Relaxed structures: amorphous SiO2/HfO2 with an oxide layer of 75% Ta and 25% Te

Each slab has the added oxide between SiO2 below and HfO2 above. Learned potentials melted, quenched and relaxed it. DFT then relaxed only its middle, for up to 12 steps.

A slab (Hf24O115Si24Ta6Te2), relaxed in r2SCAN:
171
Lattice="10.5 0 0 0 10.5 0 0 0 30" pbc="T T F"
O 1.498 8.148 5.276
O 4.139 8.991 5.406
O 9.318 9.075 5.378
O 6.758 9.815 5.646
O 3.448 6.298 5.696
Si 2.994 7.885 5.879
Si 0.307 8.926 6.067
O 0.81 10.486 6.171
Si 5.265 9.789 6.332
Si 8.231 9.89 6.304
O 5.073 0.924 6.507
O 8.931 0.849 6.696
O 4.364 3.748 6.737
O 0.397 2.699 6.949
Si 3.603 5.219 6.957
Si 0.012 1.104 7.059
Si 4.455 2.186 7.344
O 2.082 4.79 7.388
O 2.952 1.601 7.542
O 2.825 8.132 7.487
O 10.45 8.149 7.486
O 5.263 8.869 7.71
O 8.076 9.159 7.737
Si 1.056 3.74 8.057
O 4.382 6.175 8.065
O 8.307 6.559 8.157
Si 4.171 7.804 8.345
Si 9.045 8.014 8.315
O 0.596 0.721 8.557
O 5.297 2.321 8.743
Si 2.056 1.378 8.875
O 6.665 4.502 8.858
O 10.365 4.466 8.864
O 1.785 2.925 9.287
Si 7.535 5.798 9.386
Si 6.178 3.224 9.75
O 9.591 8.124 9.795
O 2.933 0.581 9.942
O 3.829 8.07 9.887
O 6.652 6.814 10.33
O 7.456 2.411 10.354
Si 10.077 4.627 10.461
O 8.643 5.353 10.461
O 5.292 3.713 11.021
O 0.883 5.391 11.013
Si 9.434 8.404 11.339
O 9.709 3.359 11.424
Si 3.716 8.158 11.501
O 7.863 8.862 11.538
Si 2.902 0.631 11.559
Si 8.465 2.322 11.629
O 9.249 0.924 11.746
Si 6.74 7.673 11.733
O 0.135 9.362 11.784
O 1.43 1.135 11.989
O 5.244 8.137 12.012
O 3.172 9.607 12.026
O 3.917 1.766 12.12
O 2.982 4.311 12.11
O 2.77 6.957 12.071
Si 4.266 3.358 12.222
Si 1.94 5.546 12.227
O 9.638 7.06 12.222
Si 0.092 0.341 12.414
O 7.562 2.349 13.003
O 7.257 7.002 13.144
O 1.123 5.394 13.62
Si 8.816 7.082 13.62
O 4.931 3.594 13.694
O 0.132 0.274 14.017
O 5.474 0.121 14.095
O 9.483 8.293 14.435
Ta 6.879 1.375 14.529
O 9.049 5.703 14.491
O 4.63 7.839 14.589
O 8.095 0.146 14.899
Si 4.883 4.429 15.128
O 3.669 5.5 15.204
O 1.59 8.085 15.18
O 6.307 5.145 15.392
Te 0.25 5.401 15.41
Ta 0.244 9.475 15.44
Ta 5.41 9.26 15.514
O 9.93 3.676 15.568
O 7.26 2.65 15.919
Ta 3.164 7.295 15.866
Te 3.013 1.529 15.957
O 1.727 0.115 16.245
O 4.626 3.194 16.202
O 1.74 2.869 16.258
Hf 7.932 4.513 16.342
O 6.922 8.597 16.315
O 5.965 0.572 16.497
O 9.693 0.976 16.624
O 3.939 8.869 16.703
O 9.757 9.043 16.913
O 9.425 5.844 17.018
Hf 8.044 10.158 17.142
Ta 0.027 2.452 17.241
O 2.458 6.489 17.39
O 3.652 1.382 17.764
Hf 5.866 2.32 17.766
O 6.723 4.243 17.965
O 9.238 3.518 18.069
O 7.618 1.334 18.284
O 0.989 1.794 18.733
O 1.042 4.526 18.887
O 4.31 4.103 18.997
O 4.507 6.759 19.028
O 7.944 9.45 19.038
O 1.256 9.642 18.969
Hf 9.689 5.419 19.105
Hf 2.781 5.543 19.217
O 4.231 9.725 19.165
Ta 2.683 0.303 19.261
O 7.867 6.365 19.294
Hf 6.046 5.571 19.453
O 5.797 1.909 19.838
O 10.06 7.2 19.998
Hf 7.696 0.801 20.246
O 2.474 7.234 20.378
O 2.714 1.802 20.483
O 9.467 1.787 20.54
Hf 7.995 8.105 20.541
Hf 4.34 8.259 20.493
Hf 0.586 2.843 20.572
Hf 0.86 8.558 20.597
Hf 4.354 3.05 20.742
O 6.128 7.343 20.773
O 9.836 4.436 20.879
O 2.7 4.39 20.995
O 5.952 4.422 21.02
O 2.64 9.733 21.035
O 6.449 9.862 21.025
O 9.559 9.527 21.054
O 0.903 0.914 22.61
O 4.388 0.906 22.604
O 7.907 0.908 22.609
O 0.904 6.163 22.604
O 4.404 6.159 22.608
O 7.886 6.162 22.609
O 0.898 3.64 22.807
O 4.397 3.63 22.791
O 7.892 3.636 22.797
O 0.903 8.886 22.797
O 4.401 8.882 22.799
O 7.904 8.886 22.806
Hf 2.651 4.753 23.088
Hf 6.143 4.755 23.092
Hf 9.645 4.751 23.09
Hf 2.651 10.004 23.09
Hf 6.15 9.997 23.088
Hf 9.654 10.005 23.096
Hf 0.899 2.167 24.193
Hf 4.395 2.166 24.185
Hf 7.895 2.169 24.187
Hf 0.903 7.419 24.187
Hf 4.4 7.416 24.191
Hf 7.899 7.415 24.193
O 2.647 0.875 24.565
O 6.145 0.875 24.552
O 9.653 0.877 24.567
O 2.652 3.318 24.616
O 6.142 3.316 24.616
O 9.641 3.316 24.615
O 2.652 6.126 24.559
O 6.145 6.123 24.57
O 9.648 6.126 24.556
O 2.65 8.568 24.617
O 6.149 8.566 24.619
O 9.655 8.566 24.619

A slab (Hf24O115Si24Ta6Te2), relaxed in r2SCAN:
171
Lattice="10.5 0 0 0 10.5 0 0 0 30" pbc="T T F"
O 9.98 6.447 5.26
O 8.835 9.25 5.28
O 1.002 4.284 5.606
O 8.344 1.584 5.687
Si 9.176 7.733 5.898
O 3.7 4.014 6.023
O 8.813 4.104 6.001
O 4.013 0.08 6.061
O 2.123 1.965 6.127
Si 10.143 5.045 6.1
O 7.734 7.048 6.09
O 5.351 8.254 6.054
Si 8.335 0.041 6.209
O 6.27 3.27 6.272
Si 2.203 3.553 6.432
Si 7.845 2.907 6.522
O 1.362 9.98 6.485
O 6.756 10.362 6.549
O 5.545 5.747 6.642
Si 2.582 0.539 6.714
Si 5.262 9.753 6.678
Si 5.084 4.227 6.84
Si 6.294 7.138 6.771
O 10.095 8.07 7.195
O 9.394 0.018 7.465
Si 0.196 9.522 7.55
O 10.331 5.324 7.702
O 1.98 3.914 8.02
O 7.871 2.614 8.137
O 2.798 0.661 8.313
O 6.611 7.559 8.319
O 4.989 9.603 8.265
O 4.756 4.007 8.409
Si 0.583 4.335 8.749
O 10.26 2.956 8.922
O 0.914 9.46 8.999
Si 6.073 8.802 9.183
Si 1.864 0.177 9.536
O 7.356 9.648 9.634
Si 7.478 2.963 9.711
O 6.561 4.282 10.045
Si 4.944 4.387 9.957
O 1.093 1.341 10.236
O 1.066 4.994 10.158
O 6.744 1.583 10.302
O 4.271 5.866 10.299
Si 10.13 2.195 10.426
O 5.369 8.275 10.538
O 9.271 0.751 10.579
Si 7.735 0.336 10.652
O 8.716 3.162 10.68
O 2.863 10.047 10.675
O 4.361 3.304 11.044
Si 4.585 7.107 11.307
O 0.32 2.982 11.747
Si 0.753 4.511 11.669
O 10.146 5.589 12.142
O 7.494 10.163 12.165
O 3.584 8.035 12.262
O 4.412 0.966 12.416
Si 4.751 2.576 12.444
O 5.442 6.346 12.435
Ta 3.23 9.918 12.469
O 1.947 4.613 12.791
O 6.256 2.966 12.944
O 7.976 6.647 13.02
O 1.422 10.141 12.966
Si 9.158 5.574 13.371
O 8.452 4.131 13.626
Si 6.475 6.619 13.605
O 3.94 3.255 13.685
Ta 7.626 9.477 13.889
Si 2.4 3.603 13.97
Si 6.928 3.839 14.127
O 1.659 2.19 14.162
O 6.282 8.12 14.247
O 9.881 0.91 14.441
O 9.206 8.651 14.439
O 1.65 7.371 14.466
O 6.293 5.305 14.558
O 3.28 10.247 14.578
Ta 1.204 0.43 14.705
O 9.892 6.034 14.731
O 7.358 0.374 14.95
O 2.227 4.362 15.408
O 7.126 2.979 15.477
Te 2.971 6.633 15.495
Ta 8.765 1.962 15.591
Ta 10.375 7.675 15.612
O 0.791 9.383 15.844
O 10.041 3.284 16.03
O 3.744 8.212 16.307
Ta 3.552 10.135 16.532
O 2.108 0.948 16.602
O 1.568 6.461 16.854
O 5.085 0.507 16.996
O 9.252 7.305 17.023
O 8.892 1.073 17.121
Hf 1.057 4.059 17.095
O 2.762 4.544 18.343
Te 5.548 6.158 18.37
O 3.103 9.822 18.423
O 0.579 2.651 18.538
O 0.07 5.146 18.52
O 7.301 5.145 18.535
O 6.819 7.564 18.721
O 7.14 2.407 18.811
O 7.16 10.343 18.799
O 0.083 0.028 18.863
Hf 5.527 1.166 18.921
O 3.655 2.07 18.857
Hf 8.916 6.494 18.937
O 3.79 7.171 18.943
Hf 1.868 0.991 19.009
O 0.225 7.614 19.042
Hf 8.782 0.982 19.141
Hf 1.875 6.376 19.106
O 5.23 4.988 19.89
Hf 3.493 3.642 20.156
Hf 7.156 3.832 20.202
Hf 0.134 3.809 20.27
Hf 3.655 8.857 20.284
Hf 7.009 8.973 20.31
Hf 0.162 9.122 20.349
O 5.186 10.246 20.292
O 8.926 4.958 20.419
O 8.963 2.435 20.64
O 1.808 4.98 20.593
O 8.703 7.643 20.619
O 8.836 10.124 20.645
O 1.942 10.198 20.581
O 1.839 2.392 20.697
O 5.385 2.574 20.686
O 1.963 7.672 20.761
O 5.379 7.784 20.85
O 0.11 3.593 22.386
O 3.608 3.591 22.389
O 7.113 3.596 22.391
O 0.115 8.842 22.398
O 3.624 8.845 22.396
O 7.119 8.847 22.401
O 0.115 1.068 22.58
O 3.615 1.069 22.586
O 7.115 1.073 22.593
O 0.115 6.321 22.584
O 3.615 6.322 22.584
O 7.114 6.323 22.591
Hf 1.864 2.187 22.87
Hf 5.364 2.187 22.877
Hf 8.866 2.188 22.874
Hf 1.865 7.438 22.879
Hf 5.366 7.439 22.883
Hf 8.866 7.441 22.884
Hf 0.113 4.851 23.969
Hf 3.611 4.852 23.97
Hf 7.113 4.853 23.975
Hf 0.117 10.105 23.976
Hf 3.616 10.104 23.978
Hf 7.116 10.105 23.982
O 1.861 3.562 24.339
O 5.362 3.562 24.344
O 8.864 3.563 24.343
O 1.868 8.813 24.348
O 1.863 0.755 24.402
O 5.363 0.755 24.407
O 8.87 0.756 24.404
O 1.864 6.001 24.4
O 5.361 6.001 24.406
O 8.866 6.002 24.404
O 5.367 8.815 24.353
O 8.867 8.814 24.356

A slab (Hf24O115Si24Ta6Te2), relaxed in r2SCAN:
171
Lattice="10.5 0 0 0 10.5 0 0 0 30" pbc="T T F"
O 6.786 10.088 5.426
O 9.535 0.22 5.632
O 4.285 0.281 5.62
O 1.712 0.873 5.555
O 4.627 8.132 5.686
O 4.343 5.45 5.933
O 7.779 2.079 5.986
O 3.583 2.873 5.978
O 2.183 6.984 6.001
Si 5.308 9.598 6.037
Si 8.001 0.454 6.164
Si 3.167 1.306 6.187
O 9.868 6.897 6.311
Si 0.483 0.132 6.366
Si 3.774 6.914 6.397
O 8.024 4.979 6.577
O 0.832 9.074 6.64
Si 4.42 4.039 6.761
Si 0.841 7.464 6.789
Si 7.532 3.424 6.91
O 5.934 3.531 6.968
Si 8.569 6.41 7.2
O 7.524 7.674 7.442
O 5.565 9.463 7.634
O 7.997 10.326 7.694
O 0.487 0.898 7.813
O 3.092 1.121 7.792
O 3.866 6.94 8.042
Si 7.041 9.083 8.196
O 8.294 2.97 8.261
O 3.903 4.361 8.275
O 1.005 6.893 8.313
O 9.058 6.115 8.71
Si 1.804 0.98 8.758
Si 3.947 5.738 9.148
Si 10.36 6.709 9.43
O 1.523 2.304 9.671
Si 8.024 2.452 9.804
O 7.081 9.192 9.807
O 6.794 1.4 9.854
O 2.219 10.319 9.855
O 5.293 5.915 10.033
O 10.173 8.171 10.09
O 2.736 5.732 10.229
O 4.822 10.328 10.155
O 9.288 1.656 10.425
Si 6.373 10.482 10.542
O 0.099 5.629 10.591
Si 3.459 0.079 10.921
O 7.713 3.649 10.878
Si 1.834 2.262 11.26
O 3.296 1.604 11.419
Si 5.387 6.21 11.646
Si 2.657 5.156 11.743
Si 10.372 8.58 11.65
Si 9.664 1.035 11.876
O 2.039 3.702 11.891
O 9.563 9.932 11.852
O 6.625 0.008 12.13
O 0.679 1.526 12.118
O 6.873 5.776 12.101
O 5.029 7.715 12.061
O 1.406 8.762 12.072
Si 10.439 5.884 12.186
Si 7.811 4.469 12.269
O 4.17 5.266 12.332
O 3.587 9.85 12.357
O 9.787 7.325 12.517
O 1.515 5.929 12.627
O 9.386 4.765 12.676
Te 3.107 8.139 12.901
O 8.605 1.411 13.057
Si 7.321 0.468 13.528
O 7.338 3.8 13.666
O 7.779 9.696 14.416
O 6.31 1.341 14.466
O 1.677 1.982 14.749
O 2.994 8.822 14.676
Te 2.604 3.584 15.139
O 1.045 5.449 15.137
Ta 8.223 3.832 15.363
O 9.665 2.764 15.645
O 9.821 8.065 15.721
O 4.186 2.761 15.825
O 8.882 5.469 15.844
O 9.816 0.179 15.978
Ta 8.364 9.258 16.212
Ta 0.567 1.427 16.327
Ta 5.544 1.426 16.256
Ta 0.105 6.452 16.288
O 4.443 10.459 16.351
O 6.922 3.331 16.594
O 7.301 7.782 16.576
Ta 3.274 8.834 16.567
O 7.084 0.298 16.77
O 1.705 3.454 16.791
O 1.851 0.08 16.876
O 1.759 7.542 16.875
O 4.572 7.596 16.87
O 0.084 5.886 18.144
Hf 6.252 7.019 18.111
O 0.33 1.819 18.241
O 5.551 1.843 18.261
O 5.322 5.186 18.273
O 8.579 9.438 18.295
O 7.821 5.55 18.573
O 3.116 9.041 18.61
O 8.085 2.059 18.736
O 2.668 5.443 18.738
O 5.941 8.992 18.711
O 2.846 1.962 18.772
Hf 6.829 3.755 18.776
O 0.584 8.987 18.818
Hf 6.992 0.233 18.884
Hf 1.728 3.666 18.852
Hf 1.677 0.194 19.008
Hf 1.635 7.259 19.017
O 0.101 3.821 19.977
Hf 9.285 5.637 20.032
Hf 4.313 1.929 20.144
Hf 9.51 2.05 20.108
Hf 4.242 5.392 20.066
O 5.391 7.061 20.057
Hf 9.526 8.992 20.113
Hf 4.487 8.95 20.168
O 5.445 3.64 20.266
O 5.499 0.298 20.363
O 0.198 0.401 20.378
O 0.193 7.109 20.391
O 8.135 3.838 20.539
O 8.213 7.361 20.523
O 2.982 0.17 20.597
O 8.194 0.188 20.572
O 2.906 3.705 20.584
O 2.963 7.3 20.576
O 4.084 2.009 22.232
O 9.335 2.005 22.228
O 4.085 5.508 22.23
O 9.334 5.504 22.229
O 4.084 9.006 22.231
O 9.333 9.004 22.229
O 1.556 2.005 22.427
O 6.806 2.004 22.426
O 1.556 5.507 22.426
O 6.805 5.504 22.424
O 1.556 9.007 22.426
O 6.805 9.005 22.424
Hf 2.668 0.256 22.715
Hf 7.918 0.255 22.711
Hf 2.669 3.758 22.715
Hf 7.919 3.755 22.711
Hf 2.67 7.257 22.714
Hf 7.918 7.255 22.711
Hf 0.081 2.004 23.815
Hf 5.333 2.005 23.816
Hf 0.081 5.504 23.814
Hf 5.332 5.504 23.815
Hf 0.082 9.004 23.815
Hf 5.332 9.004 23.816
O 1.227 0.254 24.239
O 4.035 0.258 24.189
O 6.477 0.255 24.237
O 9.284 0.258 24.186
O 1.225 3.755 24.237
O 4.035 3.761 24.191
O 6.477 3.754 24.237
O 9.285 3.756 24.187
O 1.227 7.255 24.238
O 4.035 7.258 24.19
O 6.478 7.254 24.234
O 9.284 7.256 24.186

A slab (Hf24O115Si24Ta6Te2), relaxed in r2SCAN:
171
Lattice="10.5 0 0 0 10.5 0 0 0 30" pbc="T T F"
O 10.209 9.089 5.48
O 5.078 9.391 5.545
O 7.659 10.104 5.47
O 9.969 1.146 5.567
O 5.818 1.536 5.585
O 4.571 6.675 5.661
O 2.568 8.235 5.68
O 1.618 2.688 5.83
Si 6.171 0 6.046
O 4.926 4.071 6.031
Si 9.177 10.267 6
O 2.42 5.132 6.071
Si 4.148 8.184 6.134
O 7.561 3.459 6.219
Si 1.2 8.951 6.194
O 1.77 10.483 6.206
Si 0.911 1.338 6.336
Si 6.017 2.934 6.424
Si 4.015 5.354 6.449
Si 1.333 4.062 6.665
O 10.188 4.301 6.671
Si 8.727 3.839 7.309
O 0.701 8.116 7.498
O 9.097 10.41 7.64
O 6.209 0.022 7.676
O 4.386 8.223 7.757
O 0.667 1.459 7.936
O 5.759 2.565 7.995
O 4.184 5.686 8.058
O 1.819 3.884 8.186
O 8.077 5.046 8.17
O 8.884 2.545 8.282
Si 9.695 1.157 8.526
Si 5.887 1.155 8.786
Si 4.749 7.035 8.817
O 6.361 6.863 9.027
Si 0.97 7.788 9.033
O 1.459 6.255 9.231
O 2.158 8.833 9.424
Si 7.295 5.601 9.521
O 4.509 0.759 9.56
Si 1.725 4.694 9.574
O 9.673 0.645 10.023
O 6.838 1.615 10.033
O 6.428 4.339 10.123
O 10.285 8.101 10.072
O 4.098 7.365 10.274
O 0.464 4.105 10.377
O 2.988 4.421 10.55
O 8.663 3.223 10.728
Si 7.094 3.019 10.821
O 8.214 6.083 10.821
Si 2.996 8.45 10.751
O 6.667 9.094 11.027
Si 4.114 0.733 11.133
O 3.08 1.929 11.483
Si 10.022 3.497 11.512
O 3.537 9.767 11.469
Si 9.71 0.652 11.625
Si 0.283 8.313 11.613
O 1.858 7.878 11.788
Si 3.061 3.514 11.9
O 10.459 2.03 12.069
O 0.028 9.832 12.07
O 5.364 0.867 12.176
O 8.255 0.608 12.343
Si 8.909 6.085 12.295
O 6.788 3.015 12.423
O 9.956 7.285 12.496
O 9.651 4.66 12.59
Te 6.683 9.981 12.569
O 4.404 3.859 12.716
O 1.864 3.881 12.919
Si 5.67 3.32 13.541
O 7.967 6.404 13.598
O 1.653 10.294 14.115
O 6.226 4.644 14.339
O 5.335 2.283 14.728
O 0.182 2.482 14.679
Hf 1.345 4.1 14.817
O 4.276 9.142 14.82
O 10.459 5.579 14.999
Ta 7.269 5.814 15.248
Te 2.486 8.778 15.307
Ta 1.127 1.045 15.36
O 3.059 5.266 15.37
O 7.071 9.22 15.578
O 2.56 2.344 15.666
O 5.784 6.791 15.957
O 10.06 0.523 16.397
Ta 5.547 9.064 16.402
O 7.885 4.542 16.466
Hf 4.481 2.145 16.552
O 2.241 10.242 16.594
Ta 4.183 5.766 16.689
O 5.065 0.306 16.843
O 5.138 4.101 16.829
Ta 10.312 6.033 16.79
O 1.03 7.398 16.775
O 0.867 4.237 16.948
O 3.598 7.693 16.858
O 8.533 6.918 16.975
Ta 9.524 1.196 18.071
O 8.386 2.583 18.119
O 3.144 2.149 18.348
Hf 6.884 3.93 18.306
O 3.087 5.512 18.259
O 6.074 8.671 18.308
O 5.734 2.277 18.352
O 5.778 5.812 18.494
O 0.66 1.92 18.598
O 0.884 9.186 18.633
O 0.569 5.897 18.656
Hf 2.164 7.565 18.729
Hf 1.79 3.801 18.823
Hf 7.356 7.157 18.806
O 3.402 9.223 18.805
Hf 2.208 0.336 19.008
O 8.897 10.392 19.205
O 8.274 5.215 19.262
O 8.893 7.605 19.975
Hf 4.781 2.135 20.127
Hf 4.956 9.222 20.13
O 3.487 3.882 20.184
Hf 4.616 5.572 20.208
O 3.585 7.249 20.198
Hf 10.185 9.201 20.218
Hf 9.94 5.765 20.262
O 3.603 0.521 20.412
O 6.109 3.895 20.437
O 0.738 4.117 20.478
O 0.983 0.235 20.632
O 6.068 0.38 20.577
O 0.892 7.436 20.597
O 6.189 7.422 20.588
O 4.972 2.166 22.26
O 10.221 2.164 22.256
O 4.975 5.665 22.259
O 10.226 5.667 22.259
O 4.974 9.167 22.261
O 10.224 9.169 22.259
O 2.249 2.166 22.458
O 7.5 2.165 22.456
O 2.253 5.664 22.457
O 7.503 5.665 22.454
O 2.252 9.166 22.457
O 7.501 9.166 22.463
Hf 1.139 0.414 22.742
Hf 6.389 0.415 22.745
Hf 1.139 3.915 22.743
Hf 6.388 3.915 22.742
Hf 1.141 7.415 22.742
Hf 6.39 7.415 22.744
Hf 3.724 2.165 23.847
Hf 8.976 2.164 23.843
Hf 3.727 5.664 23.846
Hf 8.975 5.664 23.844
Hf 3.726 9.165 23.846
Hf 8.979 9.164 23.847
O 5.022 0.417 24.218
O 10.274 0.416 24.216
O 5.022 3.914 24.216
O 10.271 3.915 24.214
O 5.023 7.413 24.217
O 10.273 7.416 24.215
O 2.581 0.416 24.269
O 7.833 0.417 24.271
O 2.58 3.916 24.271
O 7.83 3.915 24.267
O 2.582 7.416 24.268
O 7.832 7.412 24.27

A slab (Hf24O115Si24Ta6Te2), relaxed in r2SCAN:
171
Lattice="10.5 0 0 0 10.5 0 0 0 30" pbc="T T F"
O 7.376 3.233 5.072
O 6.539 0.26 5.481
Si 7.037 1.801 5.858
O 9.09 5.178 5.973
O 6.461 5.6 6.027
Si 7.638 4.477 6.113
O 8.537 1.467 6.385
O 10.352 9.984 6.442
O 4.227 7.091 6.486
O 6.605 8.215 6.545
O 5.668 2.308 6.597
O 0.634 2.072 6.666
O 10.481 7.232 6.701
Si 6.073 9.755 6.697
O 4.453 9.65 6.834
Si 5.798 6.813 6.856
Si 9.944 0.983 6.972
O 2.06 8.692 6.968
O 3.15 3.108 7.063
O 0.946 4.693 7.074
Si 10.15 5.696 7.098
Si 0.469 8.68 7.218
Si 3.575 8.362 7.304
Si 1.544 3.213 7.404
O 7.687 3.846 7.611
Si 4.573 2.698 7.723
O 6.627 10.364 8.113
O 5.784 6.479 8.463
O 9.738 0.863 8.572
O 5.279 3.87 8.638
O 9.519 5.755 8.591
O 4.537 1.378 8.679
O 0.088 8.867 8.8
O 3.736 7.984 8.893
O 1.504 2.949 8.991
Si 6.876 3.673 8.996
Si 5.978 0.838 9.245
O 6.965 2.129 9.493
Si 10.431 10.272 9.566
Si 4.697 6.92 9.656
O 1.449 0.35 9.84
O 7.54 4.713 10.04
Si 8.986 5.471 10.085
Si 1.426 1.921 10.217
O 3.499 5.972 10.304
O 5.919 10.489 10.585
O 10.444 2.046 10.878
O 9.986 4.489 10.941
O 9.041 6.853 10.911
O 9.539 10.042 10.862
O 5.525 7.427 10.971
O 2.514 2.327 11.342
O 1.126 6.918 11.566
Si 2.608 6.256 11.656
Si 9.878 3.173 11.856
Si 10.093 7.008 12.161
Si 6.163 10.452 12.183
O 2.342 4.803 12.301
Si 9.25 9.873 12.433
Si 5.052 7.771 12.519
O 8.504 2.865 12.564
O 3.539 7.162 12.635
O 7.65 9.932 12.602
Si 2.342 3.256 12.652
O 5.068 9.384 12.713
O 5.976 1.443 12.757
O 9.864 8.448 12.869
O 0.643 2.963 13.095
O 5.893 4.319 13.142
O 9.678 5.883 13.245
O 9.99 0.524 13.319
O 5.961 7.18 13.729
Ta 6.964 2.718 13.804
O 3.373 2.959 13.808
Si 0.388 1.546 14.164
O 1.877 0.967 14.395
Te 4.761 4.711 14.624
O 8.017 4.119 14.897
O 7.435 1.503 15.09
Ta 9.234 5.601 15.125
O 5.546 3.107 15.302
O 10.371 2.144 15.52
O 0.557 5.639 15.482
O 8.177 7.083 15.558
Ta 6.28 7.623 15.661
Te 3.06 1.786 15.75
O 4.26 7.53 15.777
O 6.467 9.434 15.755
O 5.901 5.44 16.063
O 2.441 3.502 16.191
Hf 7.358 0.403 16.896
O 9.254 4.706 16.929
O 9.178 10.219 16.936
Hf 7.359 3.68 17.013
O 1.99 1.018 17.13
Hf 0.863 4.599 17.203
Hf 10.322 1.237 17.389
O 8.555 2.175 17.482
O 2.347 6.041 17.532
O 6.082 2.063 17.571
Ta 4.07 6.883 17.57
O 6.062 7.371 17.674
O 0.738 2.924 18.446
O 6.556 10.214 18.613
O 3.34 8.151 18.721
O 7.232 4.543 18.847
O 3.947 2.825 18.938
O 4.559 5.592 18.923
O 0.42 5.434 19.001
O 3.925 0.32 19.148
O 0.572 0.359 19.11
Hf 2.287 1.632 19.325
Ta 5.546 1.528 19.372
O 0.165 8.198 19.417
Hf 1.701 6.936 19.497
Hf 6.574 6.553 19.58
O 7.995 7.845 19.855
O 7.368 1.62 19.951
O 5.547 8.158 20.427
Hf 7.31 9.578 20.422
Hf 4.003 4.248 20.478
Hf 3.928 9.309 20.545
Hf 0.291 4.076 20.556
Ta 0.493 9.616 20.564
O 9.469 2.699 20.666
O 2.168 3.079 20.706
Hf 7.664 3.547 20.702
O 5.549 2.926 20.788
O 2.279 5.615 20.926
O 2.116 8.352 20.937
O 5.54 0.17 21.04
O 2.141 0.314 21.008
O 9.08 5.205 21.049
O 9.219 10.214 21.004
O 5.781 5.434 21.079
O 0.428 4.25 22.674
O 3.922 4.251 22.672
O 7.425 4.255 22.668
O 0.422 9.501 22.671
O 3.93 9.502 22.669
O 7.421 9.503 22.671
O 0.423 1.526 22.87
O 3.927 1.526 22.864
O 7.425 1.531 22.855
O 0.427 6.776 22.866
O 3.925 6.778 22.862
O 7.424 6.779 22.863
Hf 2.174 0.413 23.154
Hf 5.677 0.411 23.153
Hf 9.172 0.413 23.154
Hf 2.175 5.661 23.158
Hf 5.673 5.663 23.153
Hf 9.174 5.664 23.154
Hf 7.424 2.997 24.25
Hf 0.424 2.999 24.258
Hf 3.926 2.995 24.255
Hf 0.425 8.247 24.254
Hf 3.926 8.247 24.253
Hf 7.424 8.248 24.255
O 2.174 4.289 24.632
O 5.673 4.288 24.624
O 9.173 4.291 24.625
O 2.175 9.54 24.622
O 5.674 9.539 24.629
O 9.169 9.54 24.626
O 2.176 1.848 24.681
O 5.679 1.846 24.678
O 9.17 1.849 24.681
O 2.176 7.099 24.681
O 5.673 7.097 24.68
O 9.174 7.099 24.68
